Relaxed point defects in PCuAg2S4 (I-42m)

Each is one defect in a periodic cell, named by the atoms that it adds and removes. Nearby atoms may have rearranged, and its site needn't be the most stable one. Unless it was free, the lattice is the bulk crystal's, which may come from another functional.

One S vacancy (Ag12Cu6P6S23, charge +2), relaxed in r2SCAN:
47
Lattice="7.8283 2.6094 5.8676 2.6094 -7.8283 -5.8676 2.6094 7.8283 -5.8676" pbc="T T T"
Ag 4.952 3.113 -8.434
S 3.794 -3.878 -7.132
S 6.669 -1.354 -7.079
S 3.779 1.387 -7.087
S 6.803 3.906 -7.056
S 9.157 1.513 -6.934
Cu 5.148 5.144 -6.025
P 2.651 -2.646 -5.893
Cu 5.222 0.022 -5.896
P 7.854 2.668 -5.779
S 6.41 6.761 -4.78
S 6.678 -3.713 -4.709
S 3.798 -1.427 -4.705
S 6.607 1.466 -4.678
S 3.819 3.759 -4.701
S 9.048 -1.374 -4.591
S 11.886 1.343 -4.63
S 9.029 3.833 -4.54
Ag 7.649 5.381 -3.069
Ag 7.706 -5.209 -2.987
Ag 5.312 -2.441 -2.977
Ag 2.5 -0.156 -2.912
Ag 7.698 0.015 -2.936
Ag 10.432 2.501 -2.909
Ag 5.244 2.705 -2.881
Ag 2.707 5.159 -2.905
Ag 5.756 7.635 -2.632
S 1.047 -1.387 -1.33
S 3.972 1.174 -1.31
S 9.139 -4.12 -1.208
S 9.21 1.12 -1.181
S 6.497 4.077 -1.177
S 9.181 6.387 -1.174
S 6.415 -1.183 -1.114
Cu 2.985 2.949 -0.426
P 10.383 10.306 -0.086
Cu 7.815 -2.671 0.027
P 5.175 0.053 -0.019
Cu 7.843 2.586 0.01
P 10.425 5.174 0.017
P 5.29 5.291 -0.005
Cu 7.854 7.79 0.066
S 9.38 -1.369 1.147
S 6.372 1.186 1.219
S 9.259 3.99 1.222
Ag 7.716 -0.341 2.792
Ag 7.734 5.058 2.968

One S vacancy (Ag12Cu6P6S23, charge -2), loosely relaxed in r2SCAN:
47
Lattice="7.8283 2.6094 5.8676 2.6094 -7.8283 -5.8676 2.6094 7.8283 -5.8676" pbc="T T T"
P 5.27 0.001 -11.642
Ag 7.323 0.418 -9.441
Ag 5.506 2.276 -9.221
Ag 5.323 -2.377 -8.746
S 4.068 1.53 -7.207
S 3.864 -3.808 -7.077
S 6.802 -1.291 -7.079
S 8.869 1.345 -7.026
S 6.607 3.81 -6.949
P 2.676 -2.607 -5.86
Cu 5.306 0.068 -5.939
P 2.628 2.566 -5.891
P 7.866 -2.56 -5.827
P 7.834 2.627 -5.802
Cu 5.155 5.199 -5.837
S 3.884 -1.391 -4.697
S 11.801 1.294 -4.728
S 6.711 -3.758 -4.579
S 9.078 -1.422 -4.605
S 6.635 1.463 -4.554
S 3.735 3.822 -4.615
S 9.049 3.774 -4.557
S 6.509 6.738 -4.6
Ag 2.443 -0.109 -2.992
Ag 7.693 5.213 -2.981
Ag 5.124 -2.696 -2.875
Ag 7.827 -0.022 -2.876
Ag 5.113 2.689 -2.86
Ag 10.729 2.653 -2.912
Ag 10.379 -2.72 -2.823
S 9.146 -4.101 -1.191
S 1.16 -1.29 -1.223
S 3.919 1.164 -1.192
S 9.312 1.197 -1.198
S 9.197 6.35 -1.249
S 6.359 -1.206 -1.122
S 6.419 4.005 -1.133
Cu 2.866 2.852 -0.146
Cu 7.792 7.789 -0.064
Cu 7.815 -2.661 0.03
P 5.158 0.01 0.042
Cu 7.86 2.557 0.044
S 9.364 -1.246 1.196
S 6.399 1.172 1.222
S 9.179 4.022 1.233
Ag 7.868 -0.116 2.909
Ag 5.161 2.43 3.021

One S vacancy (Ag12Cu6P6S23, charge +1, atomic moments summing to 0.8 μB), loosely relaxed in r2SCAN:
47
Lattice="7.8283 2.6094 5.8676 2.6094 -7.8283 -5.8676 2.6094 7.8283 -5.8676" pbc="T T T"
Ag 4.929 3.116 -8.437
S 3.793 -3.879 -7.142
S 6.666 -1.365 -7.077
S 3.774 1.376 -7.09
S 6.779 3.9 -7.046
S 9.145 1.516 -6.923
Cu 5.114 5.152 -6.034
P 2.655 -2.651 -5.906
P 7.885 -2.546 -5.858
Cu 5.223 0.017 -5.894
P 2.635 7.789 -5.884
P 7.84 2.656 -5.779
S 6.411 6.754 -4.777
S 6.67 -3.732 -4.695
S 3.805 -1.44 -4.708
S 6.593 1.46 -4.662
S 3.803 3.755 -4.704
S 9.046 -1.38 -4.611
S 11.899 1.356 -4.642
S 9.007 3.828 -4.538
Ag 7.636 5.363 -3.059
Ag 7.76 -5.222 -2.988
Ag 5.314 -2.449 -2.97
Ag 2.5 -0.173 -2.923
Ag 7.714 0.002 -2.936
Ag 10.453 2.487 -2.938
Ag 5.224 2.716 -2.878
Ag 2.687 5.179 -2.917
Ag 5.757 7.647 -2.633
S 1.044 -1.346 -1.321
S 3.971 1.166 -1.309
S 9.155 -4.104 -1.203
S 9.218 1.125 -1.189
S 6.477 4.069 -1.166
S 9.183 6.367 -1.19
S 6.411 -1.187 -1.111
Cu 2.984 2.949 -0.426
Cu 7.813 -2.684 0.032
P 5.172 0.05 -0.019
Cu 7.849 2.588 0.008
P 10.417 5.171 0.006
Cu 7.878 7.796 0.068
S 9.375 -1.358 1.142
S 6.381 1.182 1.205
S 9.264 3.985 1.223
Ag 7.74 -0.3 2.793
Ag 7.731 5.045 2.948

One S vacancy (Ag12Cu6P6S23, charge -1, atomic moments summing to 0.6 μB), loosely relaxed in r2SCAN:
47
Lattice="7.8283 2.6094 5.8676 2.6094 -7.8283 -5.8676 2.6094 7.8283 -5.8676" pbc="T T T"
Ag 5.301 -2.429 -8.679
S 3.828 -3.831 -7.084
S 6.797 -1.285 -7.058
S 3.899 1.546 -7.093
S 8.911 1.319 -7.003
S 6.586 3.747 -6.986
P 2.634 -2.639 -5.871
Cu 5.236 0.035 -5.912
Cu 5.123 5.155 -5.892
Cu 5.311 -5.011 -5.809
P 7.855 -2.522 -5.815
Cu 10.41 -0.016 -5.808
P 2.623 2.558 -5.85
P 7.847 2.573 -5.811
P 2.671 7.734 -5.827
S 3.834 -1.423 -4.699
S 6.685 -3.713 -4.579
S 9.076 -1.416 -4.554
S 11.83 1.337 -4.635
S 6.608 1.437 -4.583
S 3.726 3.786 -4.592
S 9.014 3.785 -4.577
S 6.486 6.686 -4.642
Ag 3.652 -4.935 -3.514
Ag 7.677 5.221 -2.96
Ag 7.682 -5.338 -2.871
Ag 2.601 -0.145 -2.851
Ag 7.754 -0.027 -2.888
Ag 5.206 2.69 -2.86
Ag 5.168 -2.533 -2.823
Ag 10.58 2.633 -2.848
S 1.068 -1.389 -1.301
S 9.202 -4.144 -1.166
S 3.955 1.214 -1.156
S 9.238 1.163 -1.171
S 6.407 -1.214 -1.074
S 6.423 4.026 -1.098
S 9.161 6.325 -1.14
P 5.158 -0.006 0.045
Cu 7.892 -2.688 0.095
Cu 7.826 2.575 0.063
S 9.393 -1.3 1.247
S 9.296 3.95 1.246
S 6.368 1.145 1.259
Ag 2.053 0.629 1.395
Ag 7.713 -0.294 2.855
Ag 7.797 5.02 2.991

One Ag vacancy (Ag11Cu6P6S24, charge -1), loosely relaxed in r2SCAN:
47
Lattice="7.8283 2.6094 5.8676 2.6094 -7.8283 -5.8676 2.6094 7.8283 -5.8676" pbc="T T T"
Ag 7.766 0.123 -8.866
Ag 5.188 -2.551 -8.804
S 3.826 -3.789 -7.069
S 6.646 -1.385 -7.083
S 9.009 1.404 -7.05
S 3.905 1.558 -7.101
S 6.551 3.678 -7.118
P 2.625 -7.805 -5.873
P 7.809 -2.597 -5.869
Cu 5.204 0.037 -5.902
P 2.642 2.595 -5.886
P 7.809 2.644 -5.884
Cu 5.247 5.16 -5.89
Cu 5.179 -5.27 -5.843
S 6.61 -3.788 -4.676
S 3.81 -1.408 -4.689
S 9.008 -1.425 -4.659
S 6.665 1.418 -4.652
S 11.842 1.434 -4.693
S 9.055 3.789 -4.675
S 6.617 6.636 -4.663
S 3.656 -6.562 -4.632
S 3.774 3.806 -4.633
Ag 7.85 5.193 -2.951
Ag 5.118 -2.659 -2.887
Ag 2.586 -0.04 -2.932
Ag 7.825 0 -2.902
Ag 5.224 2.595 -2.931
Ag 10.565 2.68 -2.871
S 9.229 -4.051 -1.253
S 1.19 -1.229 -1.18
S 6.406 -1.23 -1.177
S 4.008 1.181 -1.193
S 9.264 1.215 -1.213
S 6.403 4.027 -1.186
S 9.231 6.409 -1.196
Cu 7.9 -2.595 0.016
P 5.213 -0.018 0.004
P 10.425 -0.018 0.011
Cu 7.833 2.6 -0.015
Cu 7.829 7.822 -0.016
S 9.392 -1.268 1.237
S 6.426 1.154 1.203
S 9.257 4.024 1.188
Ag 7.9 -0.117 2.891
Ag 5.173 2.567 2.903
Ag 7.85 5.228 2.939

One Cu vacancy (Ag12Cu5P6S24, charge -1), loosely relaxed in r2SCAN:
47
Lattice="7.8283 2.6094 5.8676 2.6094 -7.8283 -5.8676 2.6094 7.8283 -5.8676" pbc="T T T"
P 5.218 0.008 -11.712
Ag 5.238 -2.605 -8.74
Ag 5.173 2.605 -8.749
S 6.658 3.833 -7.078
S 3.79 -3.836 -7.036
S 6.648 -1.43 -7.02
S 3.797 1.438 -6.982
S 9.038 1.454 -7.045
Cu 5.223 5.196 -5.875
P 2.598 -2.628 -5.835
Cu 10.427 0.052 -5.846
P 7.836 2.639 -5.831
S 6.668 -3.828 -4.694
S 3.784 -1.436 -4.727
S 9.027 -1.437 -4.677
S 6.64 1.442 -4.742
S 3.759 3.83 -4.659
S 9.07 3.847 -4.675
S 6.634 6.65 -4.685
S 3.802 -6.645 -4.627
S 11.861 1.45 -4.62
Ag 5.187 -2.616 -3.004
Ag 2.61 -0.057 -2.976
Ag 7.791 0.039 -3
Ag 5.251 2.611 -2.983
Ag 10.447 2.673 -2.864
Ag 7.817 5.213 -2.936
Ag 5.228 7.79 -2.88
S 9.252 -4.035 -1.209
S 1.2 -1.188 -1.17
S 6.402 -1.196 -1.235
S 9.225 1.143 -1.22
S 4.011 1.192 -1.235
S 6.453 3.97 -1.194
S 9.182 6.473 -1.181
Cu 7.834 -2.603 -0.032
P 5.218 -0.001 -0.031
Cu 2.61 2.583 0
Cu 7.866 2.578 -0.028
P 5.238 5.206 -0.045
P 10.418 5.245 -0.031
S 9.215 -1.241 1.193
S 6.419 1.166 1.183
S 9.241 4.042 1.187
Ag 7.855 -0.02 2.948
Ag 5.211 2.598 2.918
Ag 7.847 5.237 2.929

One P vacancy (Ag12Cu6P5S24, charge -5), loosely relaxed in r2SCAN:
47
Lattice="7.8283 2.6094 5.8676 2.6094 -7.8283 -5.8676 2.6094 7.8283 -5.8676" pbc="T T T"
Ag 8.05 1.13 -8.858
Ag 5.427 2.582 -8.751
Ag 4.622 -2.509 -8.747
S 6.726 -1.356 -7.257
S 3.753 -3.939 -7.051
S 3.755 1.387 -7.131
S 9.111 1.44 -6.791
S 6.538 3.848 -6.847
Cu 5.277 0.009 -6.029
P 7.78 -2.505 -5.95
P 2.626 2.583 -5.87
Cu 5.072 5.351 -5.879
P 7.825 2.616 -5.766
Cu 5.245 -5.304 -5.708
S 6.582 -3.695 -4.775
S 3.848 -1.452 -4.828
S 9.019 -1.418 -4.701
S 11.941 1.48 -4.702
S 3.813 -6.586 -4.637
S 6.564 1.401 -4.61
S 3.72 3.804 -4.63
S 6.571 6.755 -4.627
S 8.953 3.836 -4.545
Ag 10.326 2.163 -3.081
Ag 4.97 -2.707 -2.911
Ag 7.853 -0.022 -2.932
Ag 5.165 2.702 -2.915
Ag 7.791 5.369 -2.912
Ag 2.753 -0.431 -2.841
S 9.041 -4.031 -1.299
S 6.296 -1.203 -1.25
S 1.145 -1.151 -1.19
S 4.001 1.235 -1.215
S 9.158 1.211 -1.155
S 6.439 4.045 -1.17
S 9.288 6.407 -1.179
Cu 7.634 -2.725 -0.269
P 10.407 -0.1 -0.07
P 5.165 0.024 0.005
Cu 7.791 2.642 0.119
Cu 8.057 7.736 0.32
S 9.199 -1.323 1.028
S 6.468 1.045 1.219
S 9.36 3.948 1.26
Ag 5.43 2.755 2.672
Ag 7.666 4.88 2.837
Ag 8.764 -0.143 3.013

One P vacancy (Ag12Cu6P5S24, charge -4, atomic moments summing to 0.8 μB), loosely relaxed in r2SCAN:
47
Lattice="7.8283 2.6094 5.8676 2.6094 -7.8283 -5.8676 2.6094 7.8283 -5.8676" pbc="T T T"
Ag 4.561 -2.586 -8.935
Ag 7.987 1.023 -8.907
Ag 5.397 2.601 -8.754
S 6.689 -1.386 -7.279
S 3.749 -3.85 -7.051
S 3.792 1.399 -7.106
S 9.084 1.43 -6.862
S 6.597 3.842 -6.869
P 7.772 -2.512 -5.976
Cu 5.285 -0.019 -6.022
P 2.635 2.565 -5.856
P 7.842 2.593 -5.768
Cu 5.106 5.257 -5.836
Cu 5.241 -5.291 -5.743
S 11.908 1.487 -4.858
S 6.591 -3.716 -4.787
S 3.831 -1.408 -4.764
S 3.754 -6.523 -4.679
S 9.011 -1.408 -4.733
S 6.582 1.381 -4.618
S 3.729 3.769 -4.579
S 6.594 6.745 -4.602
S 9.013 3.783 -4.548
Ag 10.458 2.191 -3.058
Ag 5.061 -2.702 -2.924
Ag 7.859 -0.039 -2.92
Ag 5.19 2.627 -2.877
Ag 7.831 5.331 -2.939
Ag 2.614 -0.421 -2.798
S 9.077 -3.985 -1.288
S 6.307 -1.191 -1.229
S 3.952 1.186 -1.227
S 9.18 1.239 -1.171
S 6.439 4.055 -1.2
S 9.335 6.397 -1.227
S 1.165 -1.132 -0.97
Cu 7.633 -2.722 -0.256
P 5.171 0.026 0.021
P 10.408 -0.031 -0.034
Cu 7.769 2.632 0.077
Cu 8.048 7.705 0.222
S 9.181 -1.218 1.088
S 6.436 1.094 1.228
S 9.311 3.968 1.237
Ag 5.389 2.783 2.736
Ag 7.668 4.949 2.846
Ag 8.754 -0.131 3.19

One interstitial S atom (Ag12Cu6P6S25, charge -2), loosely relaxed in r2SCAN:
49
Lattice="7.8283 2.6094 5.8676 2.6094 -7.8283 -5.8676 2.6094 7.8283 -5.8676" pbc="T T T"
Ag 5.32 2.341 -8.748
S 6.38 -1.681 -7.339
S 9.055 1.402 -7.146
S 6.643 3.764 -7.125
S 3.734 1.321 -7.026
S 3.808 -3.752 -6.663
Cu 5.197 -0.22 -5.954
Cu 5.27 5.264 -5.988
P 7.844 2.559 -5.932
Cu 10.342 0.065 -5.764
P 2.631 -2.625 -5.496
S 8.74 -1.568 -5.029
S 11.971 1.715 -5.023
S 6.672 1.271 -4.835
S 3.821 3.821 -4.777
S 9.048 3.771 -4.762
S 4.008 -6.681 -4.662
S 6.632 -3.944 -4.706
S 6.675 6.538 -4.651
S 3.958 -1.435 -4.377
S 10.185 0.266 -3.474
Ag 2.313 5.129 -3.251
Ag 5.173 2.395 -3.17
Ag 2.748 0.278 -3.071
Ag 10.6 -2.188 -3.045
Ag 7.881 5.064 -2.892
Ag 5.506 -2.684 -2.815
Ag 7.778 0.054 -2.799
Ag 10.167 2.667 -2.765
Ag 5.234 7.631 -2.836
Ag 7.831 -4.884 -2.722
S 9.509 -3.718 -1.361
S 1.392 -1.066 -1.379
S 6.315 3.793 -1.368
S 4.09 1.188 -1.158
S 9.149 6.448 -1.175
S 6.528 -1.162 -1.063
S 9.196 1.213 -0.594
P 0.208 0.164 -0.182
P 5.056 5.029 -0.225
Cu 8.029 -2.6 0.045
P 10.396 5.245 -0.045
P 5.226 -0.007 0.083
Cu 2.673 2.534 0.087
Cu 7.61 2.677 0.189
S 9.174 4.155 1.216
S 6.257 1.199 1.392
S 9.258 -1.28 1.55
Ag 7.775 0.086 3.048

One interstitial S atom (Ag12Cu6P6S25, charge -1, atomic moments summing to 0.8 μB), loosely relaxed in r2SCAN:
49
Lattice="7.8283 2.6094 5.8676 2.6094 -7.8283 -5.8676 2.6094 7.8283 -5.8676" pbc="T T T"
Ag 5.34 2.371 -8.757
S 6.434 -1.6 -7.316
S 9.059 1.372 -7.132
S 6.664 3.764 -7.135
S 3.729 1.355 -7.039
S 3.843 -3.763 -6.658
Cu 5.169 -0.187 -5.953
Cu 5.28 5.261 -5.996
P 7.852 2.558 -5.937
Cu 10.361 0.032 -5.655
P 2.634 -2.625 -5.52
S 8.768 -1.56 -4.921
S 11.959 1.688 -4.926
S 6.636 1.307 -4.84
S 3.833 3.836 -4.767
S 9.072 3.756 -4.772
S 3.937 -6.705 -4.707
S 6.653 -3.88 -4.747
S 6.688 6.55 -4.672
S 3.923 -1.416 -4.403
S 10.184 0.249 -3.392
Ag 2.361 5.088 -3.166
Ag 5.188 2.441 -3.126
Ag 10.669 -2.239 -2.952
Ag 2.712 0.244 -3.027
Ag 7.935 5.094 -2.939
Ag 5.245 7.67 -2.909
Ag 7.804 -4.982 -2.805
Ag 5.466 -2.667 -2.845
Ag 7.684 0.134 -2.844
Ag 10.072 2.686 -2.704
S 9.441 -3.792 -1.379
S 1.346 -1.113 -1.381
S 6.359 3.859 -1.368
S 4.096 1.188 -1.166
S 9.166 6.437 -1.171
S 6.532 -1.174 -1.091
S 9.172 1.194 -0.652
P 0.155 0.114 -0.212
P 5.097 5.081 -0.244
Cu 8.02 -2.605 0.023
P 10.408 5.247 -0.02
P 5.246 -0.014 0.056
Cu 2.689 2.513 0.088
Cu 7.631 2.691 0.189
S 9.177 4.144 1.226
S 6.286 1.191 1.359
S 9.269 -1.28 1.509
Ag 7.758 0.037 3.013

One interstitial Ag atom (Ag13Cu6P6S24, charge +1), relaxed in r2SCAN:
49
Lattice="7.8283 2.6094 5.8676 2.6094 -7.8283 -5.8676 2.6094 7.8283 -5.8676" pbc="T T T"
Ag 7.857 0.042 -8.812
Ag 5.247 2.544 -8.795
S 6.624 -1.378 -7.078
S 6.638 3.807 -7.108
S 3.806 -3.803 -7.001
S 3.825 1.4 -7.043
S 9.05 1.398 -7.039
P 7.833 2.62 -5.905
Cu 5.236 5.216 -5.904
P 2.612 -2.608 -5.758
Cu 5.212 -0.035 -5.848
Cu 10.452 0.006 -5.769
S 3.829 -6.618 -4.704
S 6.625 -3.825 -4.716
S 8.967 -1.477 -4.661
S 6.623 1.44 -4.719
S 11.91 1.487 -4.653
S 3.83 3.773 -4.712
S 8.992 3.836 -4.701
S 6.627 6.646 -4.685
S 3.823 -1.434 -4.592
Ag 10.416 0.003 -3.083
Ag 7.563 0.007 -2.956
Ag 5.228 2.584 -2.955
Ag 2.835 5.195 -2.967
Ag 7.78 -5.235 -2.944
Ag 5.319 -2.636 -2.915
Ag 2.605 0.028 -2.928
Ag 10.375 2.846 -2.929
Ag 7.824 5.256 -2.949
S 9.208 -4.021 -1.2
S 1.205 -1.197 -1.215
S 4.047 1.186 -1.229
S 6.396 4.035 -1.248
S 9.208 6.419 -1.184
S 6.439 -1.215 -1.142
S 9.221 1.196 -1.126
P 5.187 5.192 -0.051
Cu 7.877 -2.593 0.031
P 0.041 0.03 -0.043
P 5.22 0.006 0.006
Cu 2.655 2.567 -0.037
Cu 7.748 2.642 -0.015
P 10.43 5.222 -0.025
S 9.262 3.983 1.147
S 6.402 1.202 1.207
S 9.254 -1.186 1.284
Ag 7.876 4.982 2.919
Ag 7.763 0.014 2.963

One interstitial Cu atom (Ag12Cu7P6S24, charge +1), loosely relaxed in r2SCAN:
49
Lattice="7.8283 2.6094 5.8676 2.6094 -7.8283 -5.8676 2.6094 7.8283 -5.8676" pbc="T T T"
Ag 5.315 2.686 -8.843
S 6.595 -1.517 -7.177
S 3.997 1.309 -7.157
S 8.953 1.496 -7.163
S 6.631 3.891 -7.079
S 3.809 -3.83 -7.026
P 2.837 2.485 -5.952
Cu 5.293 -0.103 -5.941
P 7.81 2.672 -5.906
Cu 5.254 5.25 -5.851
P 2.616 7.813 -5.864
P 2.644 -2.587 -5.841
Cu 10.183 0.374 -5.689
S 6.652 1.393 -4.753
S 3.802 -6.659 -4.678
S 6.624 -3.814 -4.68
S 8.827 -1.292 -4.656
S 3.948 3.705 -4.701
S 9.012 3.81 -4.671
S 6.664 6.662 -4.656
S 3.836 -1.398 -4.646
S 11.917 1.346 -4.645
Ag 10.481 2.598 -3.002
Ag 2.575 4.947 -3.022
Ag 5.27 -2.561 -2.936
Ag 2.612 -0.042 -2.868
Ag 5.359 2.509 -2.903
Ag 7.806 5.216 -2.941
Ag 5.193 7.785 -2.941
Ag 7.672 0.323 -2.771
Ag 9.938 -2.299 -2.648
S 9.159 -4.106 -1.16
S 1.201 -1.221 -1.17
S 6.443 -1.187 -1.176
S 4.043 1.207 -1.189
S 9.324 1.259 -1.179
S 6.461 4.021 -1.153
S 9.401 6.272 -1.23
P 5.152 5.172 -0.059
Cu 7.853 -2.585 0.003
P 5.241 0.013 0.012
Cu 2.614 2.579 0.001
Cu 7.891 2.606 0.026
Cu 8.266 5.915 0.761
S 9.268 -1.164 1.204
S 6.465 1.185 1.194
S 9.389 4.021 1.192
Ag 7.854 0.039 2.948
Ag 5.271 2.587 2.859

One interstitial P atom (Ag12Cu6P7S24, charge +3), loosely relaxed in r2SCAN:
49
Lattice="7.8283 2.6094 5.8676 2.6094 -7.8283 -5.8676 2.6094 7.8283 -5.8676" pbc="T T T"
Ag 5.331 2.665 -8.858
S 3.876 1.371 -7.178
S 6.636 -1.415 -7.14
S 6.725 3.733 -7.097
S 9.086 1.257 -7.031
S 3.95 -3.642 -6.826
P 2.762 2.668 -6.12
Cu 5.25 -0.015 -5.896
P 7.909 2.554 -5.877
Cu 5.294 5.19 -5.95
P 2.63 7.791 -5.887
P 2.656 -2.463 -5.706
S 3.904 3.734 -4.797
S 6.644 6.63 -4.766
S 3.781 -6.645 -4.711
S 6.604 -3.766 -4.69
S 8.907 -1.47 -4.669
S 6.74 1.297 -4.707
S 9.054 3.774 -4.693
S 11.958 1.349 -4.649
S 3.796 -1.214 -4.528
Ag 5.26 2.382 -3.053
Ag 7.774 5.205 -3.056
Ag 2.368 0.2 -2.988
Ag 10.438 2.53 -3.032
Ag 2.742 5.062 -2.976
Ag 5.286 7.839 -3.013
Ag 5.175 -2.518 -2.912
Ag 7.939 0.195 -2.795
Ag 9.95 -2.245 -2.02
S 9.302 6.399 -1.414
S 6.39 3.978 -1.325
S 9.05 -4.263 -1.198
S 1.232 -1.187 -1.225
S 6.467 -1.174 -1.236
S 4.016 1.209 -1.249
S 9.342 1.34 -1.106
P 5.114 5.065 -0.186
Cu 7.9 -2.584 -0.086
P 5.231 0.008 -0.068
Cu 7.741 2.605 -0.073
Cu 7.951 7.688 0.033
Cu 2.664 2.543 0.055
S 6.39 1.206 1.15
S 9.111 4.21 1.065
S 9.27 -1.126 1.225
P 8.383 6.092 1.719
Ag 4.973 2.414 2.809
Ag 7.859 0.152 2.872

One interstitial P atom (Ag12Cu6P7S24, charge +2, atomic moments summing to 0.7 μB), loosely relaxed in r2SCAN:
49
Lattice="7.8283 2.6094 5.8676 2.6094 -7.8283 -5.8676 2.6094 7.8283 -5.8676" pbc="T T T"
Ag 5.352 2.7 -8.834
S 6.581 -1.443 -7.176
S 3.876 1.346 -7.219
S 6.747 3.806 -7.118
S 9.089 1.342 -7.023
S 3.973 -3.603 -6.8
P 2.77 2.669 -6.169
Cu 5.243 -0.016 -5.903
P 7.885 2.598 -5.883
Cu 5.333 5.211 -5.937
P 2.631 7.779 -5.798
P 2.634 -2.466 -5.736
S 8.923 -1.344 -4.929
S 3.932 3.704 -4.842
S 3.806 -6.642 -4.657
S 6.613 -3.742 -4.678
S 6.714 1.331 -4.726
S 6.649 6.666 -4.732
S 3.722 -1.166 -4.552
S 11.987 1.318 -4.572
S 9.006 3.797 -4.646
Ag 5.198 -2.408 -2.969
Ag 2.255 0.201 -2.983
Ag 5.243 2.392 -3.042
Ag 10.391 2.5 -3.032
Ag 2.756 4.929 -3.011
Ag 7.737 5.243 -3.004
Ag 7.967 0.019 -2.919
Ag 5.31 7.849 -2.938
Ag 10.174 -2.505 -1.908
S 9.356 6.431 -1.466
S 3.997 1.186 -1.262
S 6.362 3.964 -1.331
S 1.245 -1.18 -1.158
S 6.483 -1.179 -1.201
S 9.274 1.262 -1.166
S 9.005 -4.31 -1.065
P 5.106 5.095 -0.193
P 5.228 0.016 -0.065
Cu 7.748 2.592 -0.093
Cu 7.891 -2.575 0.019
Cu 8.098 7.713 -0.004
Cu 2.68 2.537 0.057
S 9.095 4.196 0.995
S 6.375 1.235 1.145
S 9.276 -1.108 1.255
P 8.239 5.952 1.754
Ag 4.95 2.436 2.799
Ag 7.91 0.28 2.857

S in place of one Ag atom (Ag11Cu6P6S25, charge +1), loosely relaxed in r2SCAN:
48
Lattice="7.8283 2.6094 5.8676 2.6094 -7.8283 -5.8676 2.6094 7.8283 -5.8676" pbc="T T T"
Ag 7.654 0.028 -8.982
Ag 5.13 -2.349 -8.834
S 5.269 2.629 -7.936
S 3.839 -3.743 -7.179
S 6.68 -1.38 -7.098
S 8.938 1.374 -7.114
S 3.988 1.436 -6.83
S 6.504 3.849 -6.836
Cu 5.345 -0.147 -5.74
P 7.924 2.488 -5.748
Cu 5.077 5.392 -5.743
S 3.666 -6.566 -4.799
S 11.801 1.465 -4.799
S 6.596 -3.791 -4.723
S 3.762 -1.446 -4.698
S 9.035 -1.43 -4.698
S 9.083 3.776 -4.692
S 3.757 3.867 -4.555
S 6.662 6.645 -4.641
S 6.7 1.375 -4.549
Ag 2.577 -0.05 -2.959
Ag 5.067 -2.66 -2.927
Ag 5.211 2.601 -2.906
Ag 7.89 5.184 -2.947
Ag 7.897 -0.139 -2.844
Ag 10.81 2.63 -2.836
S 9.185 -4.065 -1.373
S 1.141 -1.242 -1.283
S 9.298 1.287 -1.302
S 6.344 -1.289 -1.232
S 3.973 1.172 -1.231
S 6.43 4.025 -1.214
S 9.282 6.455 -1.242
Cu 7.877 -2.634 -0.111
P 5.197 -0.012 -0.051
P 10.419 -0.014 -0.098
Cu 2.554 2.619 -0.078
Cu 7.821 2.576 -0.077
Cu 7.793 7.824 -0.062
P 5.221 5.21 -0.026
P 10.367 5.367 0.104
S 9.323 -1.258 1.049
S 6.415 1.156 1.129
S 9.265 4.018 1.143
Ag 7.925 -0.08 2.755
Ag 5.127 2.527 2.831
Ag 7.826 5.239 2.903
P 7.813 2.65 5.734

S in place of one Cu atom (Ag12Cu5P6S25, charge +1), loosely relaxed in r2SCAN:
48
Lattice="7.8283 2.6094 5.8676 2.6094 -7.8283 -5.8676 2.6094 7.8283 -5.8676" pbc="T T T"
Ag 4.791 -2.782 -9.002
Ag 4.768 2.655 -8.861
S 9.043 1.415 -7.078
S 3.701 1.494 -6.986
S 6.474 3.68 -7.029
S 3.946 -3.688 -6.926
S 6.842 -1.245 -6.813
P 7.925 2.743 -5.961
Cu 5.28 -5.23 -5.757
Cu 10.43 0.054 -5.823
Cu 5.183 5.205 -5.79
S 5.974 -0.102 -5.392
S 9.035 3.972 -4.763
S 3.628 -6.483 -4.684
S 11.745 1.558 -4.656
S 6.611 6.652 -4.67
S 9.196 -1.512 -4.567
S 3.763 3.784 -4.603
S 6.752 -3.85 -4.53
S 3.546 -1.48 -4.542
S 7.213 1.394 -4.477
Ag 5.504 8.42 -3.3
Ag 5.195 2.244 -3.169
Ag 4.902 -2.928 -3.067
Ag 2.421 0.151 -2.93
Ag 10.389 2.884 -2.936
Ag 7.827 5.252 -2.886
Ag 8.129 -0.622 -2.571
S 6.125 -1.329 -1.373
S 9.232 -4.054 -1.315
S 9.268 1.195 -1.319
S 6.288 4.007 -1.283
S 3.97 1.235 -1.23
S 9.176 6.547 -1.196
S 1.195 -1.182 -1.133
Cu 7.765 -2.576 -0.273
Cu 7.813 2.612 -0.202
P 5.168 -0.034 -0.088
P 10.399 -5.186 -0.014
P 10.344 0.018 0.013
P 10.339 5.289 -0.018
P 5.366 5.121 0.164
S 9.037 -1.218 1.027
S 6.483 1.107 1.012
S 9.124 4.051 1.112
Ag 7.875 0.047 2.934
Ag 5.433 2.313 2.889
Ag 8.144 5.232 3.13
